Relaxed structures from a DFT study of the reaction Sn (adatom) + Ge (top layer) → Sn (top layer) + Ge (adatom) (an adatom's exchange into the top layer) on clean Si(001)-2×1, with its top layer of Ge

They can include metastable forms and reference structures, such as a clean host or a free molecule. Learned potentials proposed many of the starting structures, and made any amorphous part.

A slab (Ge16H32Si96Sn), relaxed in r2SCAN+rVV10 with the first 64 atoms held:
145
Lattice="15.3748 0 0 0 15.3748 0 0 0 25" pbc="T T F"
H 1.922 0.789 6
H 5.766 0.789 6
H 9.609 0.789 6
H 13.453 0.789 6
H 1.922 3.055 6
H 5.766 3.055 6
H 9.609 3.055 6
H 13.453 3.055 6
H 1.922 4.633 6
H 5.766 4.633 6
H 9.609 4.633 6
H 13.453 4.633 6
H 1.922 6.899 6
H 5.766 6.899 6
H 9.609 6.899 6
H 13.453 6.899 6
H 1.922 8.476 6
H 5.766 8.476 6
H 9.609 8.476 6
H 13.453 8.476 6
H 1.922 10.742 6
H 5.766 10.742 6
H 9.609 10.742 6
H 13.453 10.742 6
H 1.922 12.32 6
H 5.766 12.32 6
H 9.609 12.32 6
H 13.453 12.32 6
H 1.922 14.586 6
H 5.766 14.586 6
H 9.609 14.586 6
H 13.453 14.586 6
Si 1.922 1.922 6.968
Si 5.766 1.922 6.968
Si 9.609 1.922 6.968
Si 13.453 1.922 6.968
Si 1.922 5.766 6.968
Si 5.766 5.766 6.968
Si 9.609 5.766 6.968
Si 13.453 5.766 6.968
Si 1.922 9.609 6.968
Si 5.766 9.609 6.968
Si 9.609 9.609 6.968
Si 13.453 9.609 6.968
Si 1.922 13.453 6.968
Si 5.766 13.453 6.968
Si 9.609 13.453 6.968
Si 13.453 13.453 6.968
Si 0 1.922 8.327
Si 3.844 1.922 8.327
Si 7.687 1.922 8.327
Si 11.531 1.922 8.327
Si 0 5.766 8.327
Si 3.844 5.766 8.327
Si 7.687 5.766 8.327
Si 11.531 5.766 8.327
Si 0 9.609 8.327
Si 3.844 9.609 8.327
Si 7.687 9.609 8.327
Si 11.531 9.609 8.327
Si 0 13.453 8.327
Si 3.844 13.453 8.327
Si 7.687 13.453 8.327
Si 11.531 13.453 8.327
Si 7.638 0 9.685
Si 11.548 0 9.684
Si 3.887 3.844 9.691
Si 7.665 3.847 9.692
Si 11.583 3.843 9.685
Si 15.369 3.844 9.692
Si 3.853 7.687 9.683
Si 7.642 7.681 9.674
Si 11.543 7.684 9.679
Si 15.321 7.686 9.685
Si 3.885 11.532 9.679
Si 7.684 11.538 9.671
Si 11.581 11.533 9.681
Si 15.354 11.534 9.68
Si 3.857 15.372 9.686
Si 15.332 15.371 9.692
Si 9.589 0.001 10.964
Si 9.631 3.845 10.964
Si 1.947 3.856 10.991
Si 1.895 7.664 10.969
Si 9.587 7.681 10.957
Si 1.934 11.521 10.963
Si 9.632 11.532 10.962
Si 1.908 15.366 10.983
Si 5.741 0.011 11.12
Si 13.431 0.002 11.122
Si 13.479 3.842 11.121
Si 5.778 3.861 11.134
Si 5.75 7.668 11.097
Si 13.421 7.676 11.113
Si 13.472 11.531 11.116
Si 5.797 11.552 11.083
Si 1.925 1.917 12.313
Si 9.612 1.923 12.299
Si 1.953 5.773 12.343
Si 9.607 5.767 12.305
Si 1.857 9.598 12.282
Si 9.602 9.603 12.286
Si 1.937 13.426 12.32
Si 9.616 13.453 12.301
Si 5.786 9.62 12.426
Si 5.765 1.932 12.519
Si 13.462 1.921 12.521
Si 5.733 5.781 12.548
Si 13.462 5.761 12.521
Si 13.424 9.602 12.497
Si 5.787 13.456 12.506
Si 13.449 13.452 12.514
Si 3.768 9.642 13.618
Si 0.081 1.797 13.806
Si 7.764 1.806 13.789
Si 11.461 2.049 13.791
Si 3.778 2.084 13.807
Si 11.46 5.635 13.794
Si 0.083 5.899 13.802
Si 7.748 5.903 13.788
Si 0.026 9.413 13.785
Si 7.739 9.491 13.76
Si 11.437 9.73 13.783
Si 11.458 13.319 13.8
Si 3.808 13.377 13.805
Si 0.073 13.581 13.797
Si 7.769 13.593 13.793
Si 3.745 5.749 13.863
Ge 2.912 0.044 14.634
Ge 10.6 0 14.603
Ge 0.952 3.852 14.612
Ge 8.62 3.859 14.604
Ge 10.583 7.681 14.606
Ge 0.816 11.481 14.58
Ge 8.601 11.53 14.598
Ge 3.068 7.734 15.082
Ge 3.232 11.484 15.206
Ge 8.216 0.013 15.405
Ge 11.004 3.842 15.405
Ge 3.327 3.881 15.407
Ge 0.519 7.683 15.429
Ge 8.177 7.709 15.387
Ge 10.988 11.518 15.405
Ge 0.525 15.372 15.42
Sn 4.815 9.422 16.179

A slab (Ge16H32Si96Sn), relaxed in r2SCAN+rVV10 with the first 64 atoms held:
145
Lattice="15.3748 0 0 0 15.3748 0 0 0 25" pbc="T T F"
H 1.922 0.789 6
H 5.766 0.789 6
H 9.609 0.789 6
H 13.453 0.789 6
H 1.922 3.055 6
H 5.766 3.055 6
H 9.609 3.055 6
H 13.453 3.055 6
H 1.922 4.633 6
H 5.766 4.633 6
H 9.609 4.633 6
H 13.453 4.633 6
H 1.922 6.899 6
H 5.766 6.899 6
H 9.609 6.899 6
H 13.453 6.899 6
H 1.922 8.476 6
H 5.766 8.476 6
H 9.609 8.476 6
H 13.453 8.476 6
H 1.922 10.742 6
H 5.766 10.742 6
H 9.609 10.742 6
H 13.453 10.742 6
H 1.922 12.32 6
H 5.766 12.32 6
H 9.609 12.32 6
H 13.453 12.32 6
H 1.922 14.586 6
H 5.766 14.586 6
H 9.609 14.586 6
H 13.453 14.586 6
Si 1.922 1.922 6.968
Si 5.766 1.922 6.968
Si 9.609 1.922 6.968
Si 13.453 1.922 6.968
Si 1.922 5.766 6.968
Si 5.766 5.766 6.968
Si 9.609 5.766 6.968
Si 13.453 5.766 6.968
Si 1.922 9.609 6.968
Si 5.766 9.609 6.968
Si 9.609 9.609 6.968
Si 13.453 9.609 6.968
Si 1.922 13.453 6.968
Si 5.766 13.453 6.968
Si 9.609 13.453 6.968
Si 13.453 13.453 6.968
Si 0 1.922 8.327
Si 3.844 1.922 8.327
Si 7.687 1.922 8.327
Si 11.531 1.922 8.327
Si 0 5.766 8.327
Si 3.844 5.766 8.327
Si 7.687 5.766 8.327
Si 11.531 5.766 8.327
Si 0 9.609 8.327
Si 3.844 9.609 8.327
Si 7.687 9.609 8.327
Si 11.531 9.609 8.327
Si 0 13.453 8.327
Si 3.844 13.453 8.327
Si 7.687 13.453 8.327
Si 11.531 13.453 8.327
Si 3.893 0 9.685
Si 15.358 0 9.684
Si 3.867 3.848 9.692
Si 7.644 3.844 9.692
Si 11.537 3.844 9.693
Si 15.324 3.844 9.686
Si 3.889 7.681 9.674
Si 7.678 7.687 9.682
Si 11.585 7.686 9.685
Si 15.362 7.684 9.678
Si 3.849 11.538 9.672
Si 7.647 11.532 9.679
Si 11.553 11.534 9.68
Si 15.326 11.533 9.682
Si 7.674 15.372 9.687
Si 11.574 15.371 9.692
Si 1.942 0.002 10.964
Si 1.901 3.847 10.963
Si 9.584 3.854 10.992
Si 1.944 7.683 10.957
Si 9.635 7.66 10.967
Si 1.9 11.533 10.962
Si 9.599 11.518 10.963
Si 9.623 15.362 10.983
Si 5.789 0.011 11.121
Si 13.475 0.003 11.122
Si 13.428 3.844 11.121
Si 5.754 3.862 11.135
Si 5.78 7.668 11.096
Si 13.485 7.677 11.113
Si 13.435 11.531 11.117
Si 5.736 11.552 11.084
Si 1.92 1.925 12.298
Si 9.605 1.914 12.313
Si 1.923 5.768 12.304
Si 9.578 5.771 12.344
Si 1.93 9.605 12.287
Si 9.674 9.593 12.277
Si 9.595 13.422 12.321
Si 1.915 13.455 12.3
Si 5.745 9.618 12.425
Si 5.765 1.932 12.52
Si 13.445 1.923 12.521
Si 5.798 5.781 12.549
Si 13.443 5.763 12.521
Si 13.481 9.602 12.496
Si 5.744 13.457 12.506
Si 13.456 13.454 12.515
Si 7.765 9.637 13.616
Si 3.767 1.805 13.791
Si 11.449 1.802 13.805
Si 0.07 2.049 13.79
Si 7.753 2.083 13.808
Si 0.072 5.635 13.794
Si 3.781 5.902 13.788
Si 11.449 5.905 13.803
Si 11.502 9.418 13.781
Si 3.793 9.491 13.761
Si 0.093 9.729 13.782
Si 0.073 13.32 13.801
Si 7.725 13.378 13.803
Si 3.761 13.593 13.792
Si 11.46 13.588 13.8
Si 7.786 5.752 13.865
Ge 0.934 0 14.606
Ge 8.622 0.045 14.635
Ge 2.909 3.858 14.606
Ge 10.578 3.859 14.612
Ge 0.951 7.681 14.606
Ge 2.929 11.531 14.598
Ge 10.716 11.487 14.576
Ge 8.466 7.734 15.086
Ge 8.303 11.482 15.197
Ge 3.318 0.011 15.408
Ge 11.01 0.003 15.422
Ge 0.524 3.842 15.404
Ge 8.203 3.882 15.406
Ge 3.355 7.708 15.387
Ge 11.017 7.691 15.429
Ge 0.54 11.517 15.406
Sn 6.722 9.428 16.184

A slab (Ge16H32Si96Sn), relaxed in r2SCAN+rVV10 with the first 64 atoms held:
145
Lattice="15.3748 0 0 0 15.3748 0 0 0 25" pbc="T T F"
H 1.922 0.789 6
H 5.766 0.789 6
H 9.609 0.789 6
H 13.453 0.789 6
H 1.922 3.055 6
H 5.766 3.055 6
H 9.609 3.055 6
H 13.453 3.055 6
H 1.922 4.633 6
H 5.766 4.633 6
H 9.609 4.633 6
H 13.453 4.633 6
H 1.922 6.899 6
H 5.766 6.899 6
H 9.609 6.899 6
H 13.453 6.899 6
H 1.922 8.476 6
H 5.766 8.476 6
H 9.609 8.476 6
H 13.453 8.476 6
H 1.922 10.742 6
H 5.766 10.742 6
H 9.609 10.742 6
H 13.453 10.742 6
H 1.922 12.32 6
H 5.766 12.32 6
H 9.609 12.32 6
H 13.453 12.32 6
H 1.922 14.586 6
H 5.766 14.586 6
H 9.609 14.586 6
H 13.453 14.586 6
Si 1.922 1.922 6.968
Si 5.766 1.922 6.968
Si 9.609 1.922 6.968
Si 13.453 1.922 6.968
Si 1.922 5.766 6.968
Si 5.766 5.766 6.968
Si 9.609 5.766 6.968
Si 13.453 5.766 6.968
Si 1.922 9.609 6.968
Si 5.766 9.609 6.968
Si 9.609 9.609 6.968
Si 13.453 9.609 6.968
Si 1.922 13.453 6.968
Si 5.766 13.453 6.968
Si 9.609 13.453 6.968
Si 13.453 13.453 6.968
Si 0 1.922 8.327
Si 3.844 1.922 8.327
Si 7.687 1.922 8.327
Si 11.531 1.922 8.327
Si 0 5.766 8.327
Si 3.844 5.766 8.327
Si 7.687 5.766 8.327
Si 11.531 5.766 8.327
Si 0 9.609 8.327
Si 3.844 9.609 8.327
Si 7.687 9.609 8.327
Si 11.531 9.609 8.327
Si 0 13.453 8.327
Si 3.844 13.453 8.327
Si 7.687 13.453 8.327
Si 11.531 13.453 8.327
Si 3.89 0.002 9.682
Si 3.871 3.848 9.694
Si 7.644 3.847 9.694
Si 11.54 3.846 9.69
Si 15.329 3.841 9.682
Si 3.885 7.679 9.673
Si 7.668 7.683 9.677
Si 11.569 7.687 9.687
Si 15.365 7.682 9.674
Si 3.853 11.537 9.674
Si 7.65 11.532 9.687
Si 11.55 11.535 9.677
Si 15.332 11.539 9.674
Si 7.678 15.373 9.689
Si 11.576 15.372 9.694
Si 15.348 15.37 9.694
Si 1.94 0 10.964
Si 1.904 3.844 10.964
Si 9.588 3.856 10.992
Si 1.943 7.684 10.961
Si 9.614 7.685 10.968
Si 1.9 11.534 10.961
Si 9.604 11.534 10.969
Si 9.631 15.364 10.988
Si 5.787 0.015 11.113
Si 13.432 3.829 11.112
Si 5.758 3.862 11.145
Si 5.775 7.666 11.094
Si 13.482 7.673 11.095
Si 5.736 11.545 11.095
Si 13.442 11.551 11.096
Si 13.461 15.356 11.145
Si 1.922 1.922 12.298
Si 9.611 1.921 12.32
Si 1.931 5.765 12.303
Si 9.595 5.794 12.333
Si 1.921 9.609 12.29
Si 9.611 9.609 12.285
Si 9.627 13.428 12.33
Si 1.913 13.453 12.303
Si 5.717 9.601 12.435
Si 13.497 9.615 12.438
Si 5.771 1.929 12.524
Si 13.449 1.914 12.523
Si 13.474 5.752 12.497
Si 5.745 13.466 12.498
Si 5.798 5.789 12.559
Si 13.42 13.43 12.56
Si 11.516 9.501 13.66
Si 7.699 9.711 13.654
Si 3.769 1.803 13.792
Si 11.461 1.765 13.816
Si 0.075 2.041 13.792
Si 7.76 2.08 13.816
Si 0.079 5.624 13.793
Si 11.48 5.822 13.768
Si 3.779 5.909 13.801
Si 3.769 9.484 13.774
Si 0.073 9.733 13.773
Si 0.065 13.309 13.801
Si 7.743 13.408 13.765
Si 3.764 13.594 13.793
Si 7.807 5.738 13.868
Si 11.41 13.485 13.869
Ge 8.647 0.043 14.639
Ge 10.58 3.807 14.634
Ge 2.913 3.856 14.604
Ge 0.928 7.682 14.592
Ge 2.914 11.536 14.591
Ge 0.93 15.362 14.604
Ge 8.47 7.831 14.894
Ge 10.769 11.39 14.904
Ge 11.106 7.726 15.205
Ge 8.116 11.494 15.18
Ge 3.314 0.01 15.407
Ge 0.53 3.834 15.406
Ge 8.206 3.88 15.423
Ge 3.311 7.705 15.403
Ge 0.532 11.513 15.403
Ge 11.022 15.342 15.428
Sn 9.593 9.64 16.762

A slab (Ge16H32Si96Sn), relaxed in r2SCAN+rVV10 with the first 64 atoms held:
145
Lattice="15.3748 0 0 0 15.3748 0 0 0 25" pbc="T T F"
H 1.922 0.789 6
H 5.766 0.789 6
H 9.609 0.789 6
H 13.453 0.789 6
H 1.922 3.055 6
H 5.766 3.055 6
H 9.609 3.055 6
H 13.453 3.055 6
H 1.922 4.633 6
H 5.766 4.633 6
H 9.609 4.633 6
H 13.453 4.633 6
H 1.922 6.899 6
H 5.766 6.899 6
H 9.609 6.899 6
H 13.453 6.899 6
H 1.922 8.476 6
H 5.766 8.476 6
H 9.609 8.476 6
H 13.453 8.476 6
H 1.922 10.742 6
H 5.766 10.742 6
H 9.609 10.742 6
H 13.453 10.742 6
H 1.922 12.32 6
H 5.766 12.32 6
H 9.609 12.32 6
H 13.453 12.32 6
H 1.922 14.586 6
H 5.766 14.586 6
H 9.609 14.586 6
H 13.453 14.586 6
Si 1.922 1.922 6.968
Si 5.766 1.922 6.968
Si 9.609 1.922 6.968
Si 13.453 1.922 6.968
Si 1.922 5.766 6.968
Si 5.766 5.766 6.968
Si 9.609 5.766 6.968
Si 13.453 5.766 6.968
Si 1.922 9.609 6.968
Si 5.766 9.609 6.968
Si 9.609 9.609 6.968
Si 13.453 9.609 6.968
Si 1.922 13.453 6.968
Si 5.766 13.453 6.968
Si 9.609 13.453 6.968
Si 13.453 13.453 6.968
Si 0 1.922 8.327
Si 3.844 1.922 8.327
Si 7.687 1.922 8.327
Si 11.531 1.922 8.327
Si 0 5.766 8.327
Si 3.844 5.766 8.327
Si 7.687 5.766 8.327
Si 11.531 5.766 8.327
Si 0 9.609 8.327
Si 3.844 9.609 8.327
Si 7.687 9.609 8.327
Si 11.531 9.609 8.327
Si 0 13.453 8.327
Si 3.844 13.453 8.327
Si 7.687 13.453 8.327
Si 11.531 13.453 8.327
Si 3.87 0.005 9.694
Si 7.642 0.003 9.693
Si 11.541 0.002 9.689
Si 3.886 3.836 9.674
Si 7.667 3.839 9.676
Si 11.569 3.843 9.687
Si 15.366 3.838 9.675
Si 3.854 7.693 9.674
Si 7.649 7.688 9.687
Si 11.551 7.692 9.676
Si 15.335 7.696 9.673
Si 3.89 11.534 9.682
Si 7.679 11.529 9.691
Si 11.575 11.528 9.695
Si 15.349 11.527 9.694
Si 15.329 15.372 9.682
Si 1.904 0.001 10.964
Si 9.587 0.009 10.988
Si 1.944 3.841 10.961
Si 9.613 3.84 10.967
Si 1.901 7.691 10.961
Si 9.605 7.69 10.967
Si 1.94 11.531 10.964
Si 9.632 11.519 10.993
Si 5.758 0.019 11.145
Si 5.777 3.825 11.097
Si 13.482 3.83 11.095
Si 5.736 7.702 11.095
Si 13.444 7.71 11.093
Si 5.786 11.546 11.112
Si 13.461 11.513 11.145
Si 13.432 15.36 11.113
Si 1.931 1.922 12.303
Si 9.589 1.947 12.326
Si 1.924 5.766 12.292
Si 9.604 5.765 12.283
Si 1.914 9.61 12.303
Si 9.625 9.58 12.333
Si 1.922 13.453 12.299
Si 9.608 13.453 12.321
Si 5.724 5.76 12.44
Si 13.502 5.776 12.434
Si 13.475 1.909 12.498
Si 5.746 9.623 12.497
Si 13.449 13.445 12.524
Si 5.769 13.461 12.523
Si 5.799 1.946 12.56
Si 13.422 9.585 12.559
Si 11.518 5.662 13.651
Si 7.703 5.881 13.665
Si 0.08 1.782 13.794
Si 11.473 1.959 13.76
Si 3.779 2.065 13.802
Si 3.772 5.641 13.775
Si 0.075 5.892 13.775
Si 0.066 9.466 13.801
Si 7.739 9.55 13.767
Si 3.765 9.75 13.792
Si 3.769 13.333 13.792
Si 11.46 13.292 13.816
Si 0.075 13.573 13.793
Si 7.757 13.61 13.816
Si 7.81 1.891 13.868
Si 11.413 9.634 13.869
Ge 2.914 0.012 14.605
Ge 0.929 3.84 14.592
Ge 2.917 7.692 14.592
Ge 0.931 11.52 14.604
Ge 8.637 11.567 14.631
Ge 10.57 15.326 14.64
Ge 8.444 3.988 14.908
Ge 10.731 7.542 14.885
Ge 11.105 3.876 15.168
Ge 8.103 7.651 15.223
Ge 8.196 0.033 15.428
Ge 3.312 3.861 15.404
Ge 0.534 7.671 15.404
Ge 3.315 11.54 15.407
Ge 11.011 11.493 15.422
Ge 0.531 15.366 15.407
Sn 9.647 5.705 16.763

A slab (Ge16H32Si96Sn), relaxed in r2SCAN+rVV10 with the first 64 atoms held:
145
Lattice="15.3748 0 0 0 15.3748 0 0 0 25" pbc="T T F"
H 1.922 0.789 6
H 5.766 0.789 6
H 9.609 0.789 6
H 13.453 0.789 6
H 1.922 3.055 6
H 5.766 3.055 6
H 9.609 3.055 6
H 13.453 3.055 6
H 1.922 4.633 6
H 5.766 4.633 6
H 9.609 4.633 6
H 13.453 4.633 6
H 1.922 6.899 6
H 5.766 6.899 6
H 9.609 6.899 6
H 13.453 6.899 6
H 1.922 8.476 6
H 5.766 8.476 6
H 9.609 8.476 6
H 13.453 8.476 6
H 1.922 10.742 6
H 5.766 10.742 6
H 9.609 10.742 6
H 13.453 10.742 6
H 1.922 12.32 6
H 5.766 12.32 6
H 9.609 12.32 6
H 13.453 12.32 6
H 1.922 14.586 6
H 5.766 14.586 6
H 9.609 14.586 6
H 13.453 14.586 6
Si 1.922 1.922 6.968
Si 5.766 1.922 6.968
Si 9.609 1.922 6.968
Si 13.453 1.922 6.968
Si 1.922 5.766 6.968
Si 5.766 5.766 6.968
Si 9.609 5.766 6.968
Si 13.453 5.766 6.968
Si 1.922 9.609 6.968
Si 5.766 9.609 6.968
Si 9.609 9.609 6.968
Si 13.453 9.609 6.968
Si 1.922 13.453 6.968
Si 5.766 13.453 6.968
Si 9.609 13.453 6.968
Si 13.453 13.453 6.968
Si 0 1.922 8.327
Si 3.844 1.922 8.327
Si 7.687 1.922 8.327
Si 11.531 1.922 8.327
Si 0 5.766 8.327
Si 3.844 5.766 8.327
Si 7.687 5.766 8.327
Si 11.531 5.766 8.327
Si 0 9.609 8.327
Si 3.844 9.609 8.327
Si 7.687 9.609 8.327
Si 11.531 9.609 8.327
Si 0 13.453 8.327
Si 3.844 13.453 8.327
Si 7.687 13.453 8.327
Si 11.531 13.453 8.327
Si -0.001 0 9.685
Si 3.887 0 9.687
Si 7.673 -0.001 9.687
Si 11.577 0.003 9.679
Si 3.855 3.844 9.685
Si 7.634 3.844 9.686
Si 11.547 3.844 9.687
Si 15.326 3.844 9.686
Si 3.886 7.687 9.687
Si 7.671 7.689 9.687
Si 11.576 7.684 9.679
Si 15.373 7.687 9.685
Si 3.864 11.531 9.677
Si 7.635 11.531 9.687
Si 11.546 11.531 9.68
Si 15.322 11.531 9.68
Si 1.905 11.531 10.946
Si 1.9 3.843 10.971
Si 9.586 3.844 10.963
Si 1.948 7.707 10.99
Si 9.63 7.69 10.969
Si 9.589 11.531 10.96
Si 1.949 15.355 10.991
Si 9.631 15.372 10.969
Si 5.782 0.005 11.116
Si 13.478 0.017 11.095
Si 5.738 3.844 11.122
Si 13.433 3.843 11.125
Si 5.781 7.683 11.118
Si 13.477 7.67 11.094
Si 5.738 11.531 11.126
Si 13.428 11.531 11.113
Si 1.926 1.918 12.308
Si 9.61 1.922 12.303
Si 1.925 5.769 12.308
Si 9.609 5.765 12.301
Si 1.933 9.648 12.313
Si 9.612 9.619 12.306
Si 1.933 13.412 12.314
Si 9.613 13.443 12.306
Si 5.762 1.922 12.518
Si 13.462 1.919 12.518
Si 5.762 5.765 12.519
Si 13.461 5.767 12.518
Si 5.737 9.603 12.517
Si 13.451 9.582 12.474
Si 5.738 13.461 12.516
Si 13.452 13.48 12.475
Si 3.771 1.792 13.803
Si 11.462 1.794 13.791
Si 0.081 2.045 13.805
Si 7.759 2.052 13.793
Si 0.081 5.64 13.805
Si 7.759 5.635 13.793
Si 3.77 5.898 13.803
Si 11.461 5.894 13.79
Si 11.483 9.467 13.775
Si 3.734 9.553 13.829
Si 0.055 9.72 13.75
Si 7.748 9.733 13.781
Si 0.055 13.338 13.753
Si 7.749 13.331 13.781
Si 3.736 13.51 13.828
Si 11.483 13.596 13.775
Ge 8.624 0.002 14.598
Ge 2.91 3.844 14.615
Ge 10.601 3.844 14.603
Ge 0.954 7.693 14.608
Ge 8.623 7.686 14.599
Ge 10.687 11.532 14.583
Ge 0.954 15.366 14.609
Ge 2.66 11.529 15.198
Ge 11.008 -0.002 15.401
Ge 0.526 3.842 15.415
Ge 8.218 3.843 15.408
Ge 3.332 7.71 15.397
Ge 11.007 7.69 15.401
Ge 0.181 11.528 15.387
Ge 8.265 11.532 15.39
Ge 3.333 15.353 15.396
Sn 5.142 11.539 15.51

A slab (Ge16H32Si96Sn), relaxed in r2SCAN+rVV10 with the first 64 atoms held:
145
Lattice="15.3748 0 0 0 15.3748 0 0 0 25" pbc="T T F"
H 1.922 0.789 6
H 5.766 0.789 6
H 9.609 0.789 6
H 13.453 0.789 6
H 1.922 3.055 6
H 5.766 3.055 6
H 9.609 3.055 6
H 13.453 3.055 6
H 1.922 4.633 6
H 5.766 4.633 6
H 9.609 4.633 6
H 13.453 4.633 6
H 1.922 6.899 6
H 5.766 6.899 6
H 9.609 6.899 6
H 13.453 6.899 6
H 1.922 8.476 6
H 5.766 8.476 6
H 9.609 8.476 6
H 13.453 8.476 6
H 1.922 10.742 6
H 5.766 10.742 6
H 9.609 10.742 6
H 13.453 10.742 6
H 1.922 12.32 6
H 5.766 12.32 6
H 9.609 12.32 6
H 13.453 12.32 6
H 1.922 14.586 6
H 5.766 14.586 6
H 9.609 14.586 6
H 13.453 14.586 6
Si 1.922 1.922 6.968
Si 5.766 1.922 6.968
Si 9.609 1.922 6.968
Si 13.453 1.922 6.968
Si 1.922 5.766 6.968
Si 5.766 5.766 6.968
Si 9.609 5.766 6.968
Si 13.453 5.766 6.968
Si 1.922 9.609 6.968
Si 5.766 9.609 6.968
Si 9.609 9.609 6.968
Si 13.453 9.609 6.968
Si 1.922 13.453 6.968
Si 5.766 13.453 6.968
Si 9.609 13.453 6.968
Si 13.453 13.453 6.968
Si 0 1.922 8.327
Si 3.844 1.922 8.327
Si 7.687 1.922 8.327
Si 11.531 1.922 8.327
Si 0 5.766 8.327
Si 3.844 5.766 8.327
Si 7.687 5.766 8.327
Si 11.531 5.766 8.327
Si 0 9.609 8.327
Si 3.844 9.609 8.327
Si 7.687 9.609 8.327
Si 11.531 9.609 8.327
Si 0 13.453 8.327
Si 3.844 13.453 8.327
Si 7.687 13.453 8.327
Si 11.531 13.453 8.327
Si 3.897 0 9.685
Si 7.676 0 9.685
Si 11.58 0 9.686
Si 15.359 0 9.687
Si 3.859 3.845 9.687
Si 7.645 3.844 9.687
Si 11.532 3.844 9.685
Si 15.329 3.841 9.679
Si 3.896 7.687 9.687
Si 7.667 7.687 9.677
Si 11.584 7.687 9.68
Si 15.36 7.687 9.68
Si 3.86 11.53 9.687
Si 7.645 11.531 9.687
Si 11.533 11.531 9.685
Si 15.33 11.534 9.679
Si 9.626 7.687 10.946
Si 1.945 -0.001 10.963
Si 9.632 0 10.971
Si 1.9 3.847 10.969
Si 9.582 3.863 10.991
Si 1.942 7.687 10.96
Si 1.901 11.528 10.969
Si 9.583 11.511 10.99
Si 5.793 0 11.122
Si 13.474 0 11.125
Si 5.749 3.839 11.117
Si 13.428 3.826 11.095
Si 5.793 7.688 11.126
Si 13.479 7.687 11.113
Si 5.75 11.536 11.117
Si 13.429 11.548 11.095
Si 1.921 1.921 12.301
Si 9.606 1.925 12.309
Si 1.919 5.775 12.306
Si 9.598 5.805 12.314
Si 1.919 9.6 12.306
Si 9.598 9.569 12.314
Si 9.606 13.448 12.308
Si 1.923 13.453 12.302
Si 5.769 1.922 12.518
Si 13.445 1.924 12.518
Si 13.454 5.738 12.475
Si 5.794 5.758 12.517
Si 5.794 9.617 12.516
Si 13.455 9.636 12.474
Si 5.77 13.454 12.519
Si 13.445 13.451 12.518
Si 3.771 1.793 13.793
Si 11.451 1.799 13.805
Si 0.07 2.05 13.79
Si 7.76 2.054 13.804
Si 0.049 5.622 13.775
Si 7.796 5.709 13.829
Si 3.783 5.889 13.782
Si 11.477 5.88 13.752
Si 3.784 9.488 13.78
Si 11.476 9.498 13.751
Si 7.796 9.667 13.828
Si 0.048 9.752 13.775
Si 0.071 13.324 13.79
Si 7.762 13.321 13.803
Si 3.772 13.585 13.794
Si 11.45 13.579 13.805
Ge 0.932 -0.001 14.603
Ge 8.621 0.001 14.613
Ge 2.908 3.844 14.601
Ge 10.578 3.853 14.608
Ge 0.846 7.687 14.581
Ge 2.909 11.534 14.6
Ge 10.578 11.526 14.608
Ge 8.873 7.689 15.199
Ge 3.315 0.002 15.408
Ge 11.006 0.002 15.415
Ge 0.524 3.845 15.401
Ge 8.2 3.867 15.396
Ge 3.266 7.688 15.389
Ge 11.352 7.69 15.387
Ge 0.525 11.529 15.401
Ge 8.2 11.509 15.397
Sn 6.391 7.689 15.513
